Relaxed structures from a DFT study of randomly placed interstitial H atoms in TiSi2 (Fddd); 11.9 per 100 lattice sites

They can include metastable forms, forms that only their symmetry keeps from distorting, and reference structures, such as a clean host or a free molecule. Many lattices were held, and may come from another functional. Learned potentials proposed many of the starting structures, and made any amorphous part.

A periodic cell (25 H, 140 Si and 70 Ti atoms), relaxed in PBEsol with the lattice free:
235
Lattice="-4.7808 -12.4116 4.2742 4.7751 4.1493 12.8512 -11.9319 8.2721 4.2901" pbc="T T T"
Si -1.113 -3.349 2.053
Ti -3.574 -2.071 2.149
Si -1.042 -0.534 2.105
Si -3.603 0.759 2.138
H -2.183 -2.565 3.281
Si -2.397 -7 4.248
Si -4.775 -5.369 4.239
Si -4.829 -2.888 4.234
Si -9.538 2.751 4.184
Si -4.785 -11.089 4.279
Ti -4.805 -8.318 4.285
Ti -7.152 -4.155 4.258
Ti -2.432 -4.155 4.28
Si -7.179 -1.318 4.287
Si -2.381 -1.084 4.296
Ti -4.767 0.009 4.293
Ti -0.002 0.026 4.308
Si -7.125 1.327 4.286
Si -2.397 1.441 4.273
Si -4.763 2.813 4.269
Ti -7.151 4.145 4.334
Si -9.58 5.507 4.262
H -4.98 -6.79 5.324
H -1.017 -3.557 5.332
H -4.614 -1.506 5.347
H 1.379 0.576 5.358
H -8.485 3.646 5.495
Si -10.749 3.092 6.325
Ti -5.971 -10.316 6.413
Si -8.405 -9.003 6.429
Si -3.585 -9.004 6.43
Si -6.116 -7.641 6.409
Si -10.719 -7.531 6.44
Ti -3.592 -6.205 6.37
Si -1.22 -5.04 6.448
Si -10.759 -4.867 6.444
Si -8.376 -3.427 6.403
Si -3.603 -3.434 6.447
Ti -10.775 -2.094 6.437
Ti -5.979 -2.077 6.414
Ti -1.209 -2.027 6.428
Si -10.753 0.594 6.433
Si -5.982 0.689 6.444
Si -1.214 0.792 6.428
Ti -8.366 2.033 6.397
Ti -13.126 2.074 6.418
Ti -3.598 2.076 6.437
Ti 1.195 2.084 6.419
Si -5.938 3.239 6.404
Si -1.232 3.438 6.422
Si -3.56 4.876 6.426
Si -8.318 5.124 6.442
Ti -5.97 6.224 6.441
Ti -10.746 6.261 6.41
Ti -8.371 -6.203 6.45
Si -6.013 -4.836 6.464
Si -13.151 -0.768 6.46
Si -8.373 -0.763 6.452
Si -3.533 -0.643 6.485
H -10.442 4.585 7.025
H 0.129 -2.633 7.535
H -12.93 3.603 7.527
H -6.149 4.672 7.479
Si -4.853 -6.94 8.491
Si -2.497 -5.541 8.527
Si -2.433 -2.774 8.546
Si -9.632 -1.462 8.548
Si -9.568 1.295 8.549
Si -7.265 2.673 8.54
Ti -9.548 4.121 8.513
Si -9.493 6.99 8.535
Si -4.803 -9.568 8.564
Ti -7.188 -8.261 8.563
Ti -2.404 -8.26 8.551
Si -9.555 -6.927 8.589
Si -11.937 -5.483 8.56
Si -7.182 -5.48 8.581
Ti -14.346 -4.138 8.552
Ti -9.55 -4.145 8.56
Ti -4.778 -4.14 8.571
Si -11.971 -2.821 8.556
Si -7.163 -2.823 8.554
Si -14.346 -1.376 8.566
Si -4.778 -1.358 8.556
Si -0.019 -1.162 8.618
Ti -11.939 -0.043 8.575
Ti -7.156 -0.009 8.591
Ti -2.362 0.011 8.566
Si -4.746 1.314 8.593
Si -0.024 1.389 8.558
Si -11.841 2.622 8.593
Si 2.468 2.71 8.597
Si -2.383 2.8 8.561
Ti -4.773 4.147 8.572
Ti -0.007 4.156 8.552
Si -2.381 5.498 8.568
Si -11.772 5.644 8.627
Si -7.227 5.618 8.604
H -6.155 3.593 9.647
H -1.368 -4.686 9.659
H -8.524 -0.568 9.662
Si -3.636 -7.45 10.624
Ti -5.962 -6.195 10.704
Ti -1.214 -6.214 10.715
Si -3.609 -4.957 10.683
Si -8.36 -4.858 10.701
Si -13.116 -4.758 10.673
Si -10.758 -3.4 10.679
Si -6.005 -3.416 10.691
Si -15.473 -3.341 10.724
Si -1.17 -3.223 10.722
Ti -8.356 -2.077 10.702
Ti -3.579 -2.061 10.715
Ti -13.118 -2.045 10.684
Ti 1.184 -2.045 10.703
Si -5.956 -0.752 10.704
Si -10.754 -0.742 10.723
Si -1.19 -0.687 10.725
Si -3.484 0.641 10.684
Si -13.145 0.67 10.687
Si 1.171 0.745 10.667
Ti -10.729 2.056 10.728
Ti -5.99 2.071 10.716
Ti -1.205 2.082 10.707
Si -8.353 3.424 10.716
Si -3.535 3.45 10.691
Si 1.191 3.415 10.695
Si -10.618 4.756 10.703
Si -1.195 4.866 10.718
Si -5.978 5.053 10.742
Ti -8.378 6.225 10.722
Ti -3.576 6.218 10.696
Si -10.736 7.438 10.742
Si -5.96 7.6 10.707
Si -8.32 9.01 10.726
Si -8.338 0.868 10.763
H -3.416 -8.803 11.765
H -3.748 -3.547 11.793
H -4.603 1.493 11.765
Si -9.531 -5.479 12.844
Ti -11.94 -4.107 12.84
Ti -7.172 -4.122 12.848
Ti -2.371 -4.14 12.83
Si -9.563 -2.93 12.797
Si -14.225 -2.669 12.823
Si -11.932 -1.314 12.833
Si -7.155 -1.315 12.828
Si -2.356 -1.306 12.847
Ti -9.538 0.01 12.841
Ti -4.764 -0.007 12.842
Ti 0.015 0.016 12.837
Si -11.964 1.298 12.819
Si 2.344 1.282 12.779
Si -0.02 2.818 12.839
Ti -11.937 4.117 12.848
Si -4.685 5.421 12.772
Si -2.334 6.934 12.829
Si -7.182 6.969 12.823
Ti -9.555 8.273 12.837
Si -2.409 -6.912 12.871
Si -4.814 -5.51 12.88
Si -0.002 -5.267 12.879
Si -4.892 -2.7 12.862
Si -0.011 -2.742 12.859
Si -7.16 1.334 12.89
Si -2.371 1.356 12.861
Si -9.536 2.803 12.858
Si -4.778 2.882 12.887
Ti -7.149 4.149 12.872
Ti -2.406 4.139 12.862
Ti 2.375 4.147 12.851
Si -9.523 5.489 12.883
Si -0.018 5.474 12.852
Ti -4.767 8.28 12.865
Si -7.147 9.597 12.871
H -9.376 -1.5 13.909
H -4.589 6.777 13.924
H 2.588 2.696 13.964
H -5.802 4.681 13.986
Si -3.643 -3.458 14.944
Si -3.58 -0.888 14.949
Si -10.694 0.876 14.884
Si -1.194 -7.602 14.984
Ti -3.595 -6.209 14.996
Si -1.24 -5.075 14.979
Si -5.977 -4.851 14.983
Si 1.114 -3.49 15.027
Si -8.323 -3.442 15.018
Ti -10.753 -2.066 14.978
Ti -1.205 -2.052 15.004
Ti -5.982 -2.05 15.009
Si -13.143 -0.746 14.956
Si 1.157 -0.716 14.961
Si -8.235 -0.639 15.006
Si -5.961 0.711 14.99
Si -1.201 0.749 14.951
Ti -8.368 2.072 15.016
Ti -3.598 2.092 15.001
Si -1.194 3.42 15.002
Si -10.697 3.489 14.979
Si -3.528 4.85 15.047
Si -8.373 4.89 15.013
Ti -5.988 6.223 14.962
Ti -1.2 6.213 14.995
Si -8.339 7.557 14.955
Si -3.45 7.665 15.016
Si -5.973 9.026 14.994
Ti -8.342 10.335 15.004
Si -6.015 3.259 15.083
H -1.396 -3.58 16.047
H -10.566 -0.517 16.001
H -3.754 0.552 16.032
H -11.793 1.557 16.136
Ti -4.784 -4.138 17.126
Si -2.544 -2.715 17.133
Si -9.446 -1.42 17.137
Ti -11.948 -0.008 17.102
Ti -4.771 4.136 17.144
Si -7.141 5.453 17.115
Si -9.517 7.055 17.067
Ti -7.155 8.27 17.106
Si -7.119 11.088 17.084
Si -2.455 -5.52 17.167
Si -7.139 -2.808 17.156
Si -4.831 -1.358 17.176
Ti -7.155 0.012 17.156
Si -9.515 1.371 17.188
Si -4.855 1.433 17.176
Si -7.213 2.818 17.186
Ti -9.555 4.139 17.156
H -9.723 5.655 18.194
Si -10.72 -0.719 19.229
Ti -8.35 -2.065 19.287
Si -8.36 0.707 19.286
Ti -10.765 2.075 19.277

A periodic cell (25 H, 140 Si and 70 Ti atoms), relaxed in PBEsol with the lattice free:
235
Lattice="-11.9286 -4.1313 -0.0092 2.3988 -12.4129 8.5689 -2.3801 8.2742 12.8466" pbc="T T T"
Ti -10.759 -6.207 2.108
Si -10.75 -3.421 2.142
Si -5.978 -3.408 2.138
Si -1.216 -3.403 2.128
Ti -8.337 -2.065 2.124
Ti -3.587 -2.066 2.141
Si -1.196 -0.728 2.146
Si -8.356 -4.863 2.167
Si -5.949 -0.762 2.151
Si -7.166 -6.898 4.229
Si -9.64 -5.55 4.228
Si -9.536 -2.77 4.228
Si -0.047 -2.826 4.24
Si -11.898 -1.276 4.178
Ti -9.536 -8.265 4.274
Ti -4.802 -8.242 4.276
Si -2.378 -6.87 4.263
Si -4.787 -5.45 4.276
Si -0.026 -5.467 4.27
Ti -11.925 -4.156 4.282
Ti -7.157 -4.122 4.298
Ti -2.394 -4.127 4.284
Si -4.778 -2.788 4.281
Si -2.391 -1.362 4.276
Si -7.154 -1.331 4.275
Ti -4.762 -0.009 4.269
Si -2.407 1.332 4.258
H -9.386 -9.793 5.303
H -12.083 -2.669 5.344
H -6.131 -8.77 5.408
H -8.514 -4.702 5.369
Si -3.537 -8.906 6.339
Si -8.354 -11.729 6.417
Ti -10.725 -10.366 6.39
Ti -5.947 -10.331 6.424
Si 1.206 -9.016 6.413
Si -8.27 -8.93 6.448
Si -1.19 -7.51 6.377
Si -10.761 -7.372 6.351
Ti -8.355 -6.229 6.386
Ti -3.577 -6.191 6.4
Si -1.207 -4.864 6.4
Si -10.74 -4.834 6.447
Si -5.931 -4.801 6.434
Si -3.577 -3.41 6.419
Si -8.363 -3.271 6.434
Ti -5.977 -2.061 6.445
Ti -1.185 -2.083 6.42
Ti -10.715 -2.043 6.39
Si -3.585 -0.769 6.416
Si -8.393 -0.654 6.376
Si -1.311 0.575 6.423
Si -5.855 0.67 6.393
Ti -3.568 2.06 6.406
Si -1.212 3.228 6.374
Ti -1.177 -10.357 6.46
Si -5.935 -7.334 6.476
Si -10.76 0.712 6.47
H -13.219 0.54 7.329
H -10.593 -8.826 7.411
H -6.103 -11.851 7.497
H -6.983 1.571 7.537
H -2.468 -9.817 7.625
H -7.286 -1.538 7.618
Ti -9.529 -12.4 8.55
Si -4.73 -9.401 8.504
Si 0.006 -7.147 8.505
Si -7.188 -5.559 8.529
Si -2.366 -5.45 8.512
Ti 0.006 -4.1 8.526
Si -11.971 -2.811 8.484
Ti -11.975 0.018 8.542
Ti -7.166 0.032 8.544
Si -9.521 -15.205 8.566
Si -7.166 -13.814 8.581
Si -2.379 -13.819 8.559
Ti -4.739 -12.428 8.557
Ti 0.017 -12.415 8.575
Si -2.318 -11.285 8.633
Si -7.235 -11.013 8.593
Si 0.06 -9.674 8.58
Si -9.458 -9.645 8.591
Ti -7.118 -8.274 8.573
Ti -2.359 -8.247 8.559
Si -9.518 -6.895 8.573
Si -4.699 -6.879 8.59
Si -11.931 -5.461 8.569
Ti -9.516 -4.12 8.558
Ti -4.764 -4.111 8.607
Si -7.157 -2.965 8.608
Si -2.386 -2.788 8.563
Si -9.575 -1.314 8.59
Si -4.746 -1.33 8.575
Ti -2.401 -0.019 8.575
Si -4.742 1.343 8.571
Si -9.571 1.365 8.565
Si -2.39 2.733 8.556
Si -7.169 2.979 8.615
Ti -4.768 4.138 8.572
H -4.9 -10.87 9.54
H 0.15 -5.694 9.488
H -6.045 -4.646 9.782
H -3.505 4.62 9.799
Si -10.77 -3.293 10.589
Si -8.329 -13.159 10.659
Si -6.005 -11.743 10.733
Si -1.147 -11.708 10.738
Ti -3.56 -10.351 10.672
Ti 1.214 -10.368 10.709
Ti -8.328 -10.337 10.749
Si -5.921 -8.989 10.702
Si -1.164 -9.032 10.695
Si -10.738 -8.846 10.691
Si -3.54 -7.608 10.724
Si 1.212 -7.63 10.7
Si -8.295 -7.523 10.704
Ti -10.716 -6.201 10.699
Ti -5.934 -6.211 10.709
Ti -1.159 -6.21 10.658
Si -3.51 -5.043 10.659
Si -8.325 -4.881 10.706
Si -1.184 -3.376 10.694
Ti -8.351 -2.084 10.723
Ti -3.574 -2.067 10.716
Si -5.98 -0.654 10.687
Si -1.204 -0.733 10.692
Si -10.795 -0.616 10.664
Si -8.358 0.749 10.676
Si -3.587 0.656 10.711
Si -13.133 0.897 10.671
Ti -10.762 2.076 10.705
Ti -5.965 2.089 10.692
Ti -1.18 2.058 10.693
Si -3.586 3.161 10.732
Si -8.368 3.378 10.741
Si -5.996 4.873 10.71
Ti -3.595 6.234 10.694
Si -5.951 -3.187 10.791
H -10.563 -4.674 11.719
H -3.721 -3.622 11.722
H -12.969 -0.543 11.729
H -9.69 -9.805 11.83
H -9.711 -1.527 11.815
Ti -7.174 -12.417 12.836
Si -4.708 -11.08 12.837
Si -2.361 -9.626 12.832
Si -7.099 -9.408 12.806
Ti -4.749 -8.267 12.85
Ti 0.033 -8.294 12.835
Si -2.361 -6.931 12.822
Si -4.755 -5.508 12.843
Si -0.014 -5.473 12.838
Ti -11.916 -4.115 12.81
Ti -2.365 -4.14 12.828
Si -2.348 -1.343 12.846
Ti -9.553 0.009 12.829
Si -2.379 1.313 12.83
Si -7.206 1.355 12.797
Si -4.806 3.039 12.809
Ti -2.401 4.136 12.828
Si -9.541 5.453 12.841
Si -4.771 5.546 12.847
Si -2.385 6.943 12.846
Si -9.541 -11.207 12.902
Ti -9.51 -8.265 12.854
Si -7.106 -6.875 12.868
Si -9.457 -5.574 12.865
Ti -7.143 -4.119 12.851
Si -9.487 -2.921 12.931
Si -0.004 -2.808 12.855
Si -4.787 -2.729 12.931
Si -11.896 -1.411 12.898
Si -7.147 -1.303 12.868
Ti -4.777 -0.018 12.856
Si -11.907 1.391 12.871
Si -9.561 2.799 12.863
Ti -11.922 4.136 12.89
Ti -7.163 4.136 12.853
H -7.259 -10.852 13.819
H -4.854 1.566 13.756
Si -1.226 -7.542 14.925
Si -5.903 -4.848 14.95
Ti -3.59 2.072 14.949
Ti -10.716 -10.312 14.959
Ti -5.944 -10.316 14.984
Si -8.341 -8.952 15.005
Si -3.529 -8.96 14.95
Si -10.738 -7.535 14.973
Si -5.935 -7.519 14.998
Ti -8.335 -6.211 14.98
Ti -3.551 -6.195 14.958
Si -10.721 -4.879 14.97
Si -1.187 -4.857 14.99
Si -8.309 -3.411 15.011
Si -3.545 -3.406 14.983
Ti -10.733 -2.089 14.985
Ti -1.182 -2.068 14.987
Ti -5.96 -2.043 15.019
Si -13.128 -0.718 14.975
Si -8.391 -0.739 14.976
Si -3.522 -0.726 14.968
Si -10.741 0.713 14.973
Si -1.21 0.73 14.959
Si -6.066 0.816 14.951
Ti -8.344 2.076 14.974
Si -5.996 3.476 15.021
H -5.774 -0.555 16.093
Si -0.081 -6.931 17.026
Si -7.173 -5.361 16.986
Si -9.507 -9.583 17.112
Ti -7.137 -8.272 17.134
Si -9.558 -6.936 17.101
Si -4.708 -6.892 17.1
Si -11.917 -5.514 17.123
Si -2.414 -5.438 17.107
Ti -9.52 -4.143 17.131
Ti -4.764 -4.122 17.144
Ti 0.012 -4.126 17.138
Si -11.947 -2.962 17.054
Si -7.164 -2.76 17.126
Si -2.344 -2.806 17.132
Si -9.58 -1.419 17.082
Si -4.622 -1.428 17.144
Ti -2.375 0 17.12
H -7.289 -6.737 18.113
H 0.182 -5.599 18.203
H -6.085 -4.663 18.274
Ti -5.951 -6.218 19.247
Si -10.667 -8.88 19.325
Si -8.383 -7.631 19.314
Ti -10.709 -6.202 19.266
Si -8.358 -5.001 19.251
Si -3.545 -4.87 19.282
Si -1.188 -3.384 19.288
Si -5.931 -3.24 19.308

A periodic cell (25 H, 140 Si and 70 Ti atoms), relaxed in PBEsol with the lattice free:
235
Lattice="-11.935 0.0105 -4.3047 -2.3617 -12.4091 8.5694 -2.3693 8.2671 12.8438" pbc="T T T"
Ti -10.717 -2.062 -2.162
Si -10.752 0.803 -2.159
Si -8.455 -0.761 -2.13
H -7.272 -1.53 -0.967
Si -9.466 1.243 -0.126
Si -11.984 -5.543 -0.035
Ti -9.513 -4.119 -0.02
Si -11.94 -2.767 -0.029
Si -9.571 -1.38 0.026
Si -4.768 -1.344 0.035
Ti -11.912 -0.014 -0.016
Ti -7.165 0.018 -0.004
Ti -2.357 0.016 0.008
Si -7.126 -2.934 0.1
H -9.384 2.604 1.015
H -10.843 -4.713 1.075
H -10.592 0.573 1.1
Si -13.117 -7.505 2.095
Ti -10.718 -6.211 2.126
Si -13.11 -4.861 2.14
Si -8.301 -4.879 2.143
Ti -13.115 -2.08 2.124
Si -1.168 -0.897 2.1
Si -5.969 -0.713 2.139
Si -13.2 0.707 2.075
Si -3.623 0.746 2.114
Ti -10.754 2.072 2.13
Si -5.946 -3.401 2.17
Si -10.727 -3.302 2.167
Ti -8.361 -2.069 2.154
Ti -3.555 -2.046 2.161
Si -10.771 -0.832 2.22
Si -8.299 0.703 2.185
Ti -5.992 2.091 2.155
H -3.705 -3.597 3.165
H -1.356 0.551 3.195
H -12.114 2.56 3.257
Ti -11.934 4.109 4.233
Si -11.933 -9.559 4.283
Ti -9.526 -8.271 4.258
Si -11.9 -6.931 4.278
Si -7.132 -6.922 4.294
Si -9.519 -5.536 4.276
Si -4.793 -5.49 4.342
Ti -2.361 -4.153 4.277
Ti -11.911 -4.146 4.275
Ti -7.141 -4.135 4.29
Si -9.512 -3.003 4.256
Si -4.856 -2.714 4.299
Si -11.975 -1.405 4.299
Si -2.392 -1.355 4.326
Si -7.136 -1.328 4.273
Ti -9.542 -0.003 4.29
Ti -4.753 -0.002 4.274
Si -11.927 1.132 4.301
Si -7.123 1.349 4.298
Si -2.494 1.44 4.284
Si -9.492 2.733 4.268
Si -4.784 2.809 4.273
H -10.605 -11.785 5.346
H -9.369 -1.546 5.283
Si -13.118 4.871 6.347
Si -8.357 5.012 6.348
Si -8.321 -11.61 6.446
Ti -10.696 -10.303 6.386
Ti -5.937 -10.33 6.445
Si -13.126 -8.984 6.406
Si -8.312 -8.96 6.4
Si -3.647 -8.908 6.415
Si -10.704 -7.531 6.407
Si -5.961 -7.519 6.424
Ti -13.091 -6.208 6.42
Ti -8.325 -6.2 6.424
Si -10.703 -4.863 6.405
Si -5.981 -4.849 6.439
Si -13.086 -3.429 6.426
Si -3.591 -3.251 6.363
Ti -10.708 -2.077 6.384
Ti -5.96 -2.058 6.443
Si -13.105 -0.734 6.421
Si -8.262 -0.654 6.44
Si -3.588 -0.682 6.448
Si -10.725 0.75 6.438
Si -5.929 0.73 6.425
Ti -8.344 2.046 6.425
Ti -13.11 2.057 6.41
Ti -3.588 2.082 6.435
Si -10.755 3.371 6.369
Si -5.943 3.397 6.384
Si -1.312 3.471 6.403
Ti -3.561 -6.201 6.463
Si -8.302 -3.452 6.456
H -8.191 3.575 7.41
H -2.523 -9.787 7.545
H -3.382 -4.667 7.47
H -6.115 -11.79 7.559
Si -9.493 -9.559 8.535
Ti -11.901 -8.292 8.526
Si -14.311 -6.933 8.522
Si -11.869 -5.531 8.514
Ti -4.748 -4.134 8.547
Si -11.793 -2.742 8.523
Si -14.304 -1.427 8.491
Si -9.485 -1.347 8.53
Ti -14.308 4.134 8.505
Ti -9.542 4.144 8.493
Ti -4.796 4.134 8.528
Si -7.139 5.31 8.503
Si -11.951 5.462 8.481
Si -2.435 5.464 8.546
Si -14.256 6.898 8.526
Si -9.559 6.92 8.489
Si -2.359 -11.228 8.616
Si -7.234 -10.937 8.612
Si -14.341 -9.563 8.558
Si -4.761 -9.57 8.597
Ti -7.134 -8.262 8.564
Ti -2.364 -8.261 8.558
Si -9.508 -6.916 8.554
Si -4.775 -6.931 8.578
Si -2.283 -5.562 8.611
Si -7.14 -5.493 8.569
Ti -14.301 -4.158 8.553
Ti -9.527 -4.147 8.556
Si -7.138 -2.795 8.566
Si -2.353 -2.783 8.59
Si -4.763 -1.352 8.587
Ti -11.913 -0.008 8.58
Ti -7.136 -0.005 8.556
Ti -2.358 -0.01 8.571
Si -14.288 1.197 8.568
Si -9.541 1.323 8.563
Si -4.746 1.317 8.562
Si -7.063 2.673 8.587
Si -11.895 2.805 8.552
Si -2.42 2.779 8.595
H -7.085 6.736 9.491
H -12.931 -3.611 9.649
H -13.208 -0.498 9.761
Si -13.1 -7.593 10.604
Si -8.359 3.444 10.617
Si -3.655 3.481 10.649
Si -10.762 4.956 10.577
Si -5.888 7.559 10.629
Ti -3.559 -10.34 10.713
Si -5.964 -8.971 10.71
Si -10.614 -8.911 10.704
Si -3.563 -7.551 10.699
Si -8.312 -7.518 10.705
Ti -10.73 -6.204 10.679
Ti -5.942 -6.208 10.704
Si -13.079 -5.015 10.706
Si -8.319 -4.851 10.685
Si -3.547 -4.887 10.684
Si -5.963 -3.465 10.679
Si -10.666 -3.421 10.707
Ti -13.088 -2.082 10.68
Ti -8.317 -2.075 10.693
Ti -3.562 -2.101 10.71
Si -10.67 -0.756 10.7
Si -6.018 -0.684 10.679
Si -8.363 0.682 10.674
Si -3.565 0.675 10.673
Ti -5.935 2.035 10.737
Ti -10.703 2.06 10.705
Si -13.123 3.454 10.667
Si -5.956 4.822 10.695
Ti -8.349 6.199 10.7
Ti -3.592 6.193 10.722
Si -13.041 0.939 10.751
H -10.532 3.574 11.725
H -4.906 -1.564 11.828
H -2.541 2.596 11.784
H -14.216 -6.695 11.931
H -7.28 2.574 11.853
H -4.863 6.687 11.93
Si -11.918 -7.144 12.746
Ti -9.521 -8.259 12.844
Ti -4.757 -8.276 12.828
Si -7.142 -6.921 12.836
Si -4.743 -5.553 12.833
Si -9.492 -5.474 12.798
Ti -7.126 -4.153 12.836
Ti -11.918 -4.121 12.817
Si -9.502 -2.797 12.83
Si -14.297 -2.725 12.823
Si -11.9 -1.333 12.831
Ti -14.3 0.013 12.783
Ti -9.501 -0.016 12.845
Ti -4.731 -0.021 12.836
Si -4.724 2.738 12.84
Ti -7.141 4.134 12.84
Si -14.333 -5.237 12.871
Si -4.742 -3.011 12.886
Si -7.148 -1.425 12.858
Si -7.121 1.127 12.897
Si -11.857 1.278 12.877
Si -9.454 2.676 12.89
Si -4.747 5.26 12.927
H -11.781 -5.679 13.768
Ti -13.097 -6.207 14.917
Si -3.555 -0.942 14.942
Si -13.192 -0.628 14.928
Si -5.928 3.221 14.947
Si -5.975 -7.539 14.962
Ti -8.342 -6.207 14.968
Ti -3.541 -6.212 15.01
Si -15.512 -4.879 14.975
Si -5.929 -4.866 14.968
Si -10.633 -4.772 14.971
Si -3.549 -3.47 15.023
Si -13.11 -3.415 14.958
Si -8.29 -3.409 14.98
Ti -15.467 -2.068 14.997
Ti -10.682 -2.058 14.966
Ti -5.908 -2.084 14.996
Si -8.307 -0.738 14.987
Si -10.653 0.735 14.995
Si -5.933 0.669 15
Ti -3.543 2.042 14.985
Ti -8.286 2.055 15.015
Si -3.506 4.821 15.01
H -12.066 -1.462 15.993
H -3.73 0.497 15.987
Si -7.09 -5.475 17.08
Ti -4.75 -4.156 17.128
Ti -14.291 -4.126 17.099
Ti -9.515 -4.112 17.125
Si -11.77 -2.837 17.112
Si -7.125 -2.792 17.123
Si -9.468 -1.317 17.128
Ti -7.128 -0.003 17.123
Si -4.778 -1.387 17.184
Si -4.832 1.393 17.163
Si -5.909 -3.41 19.239
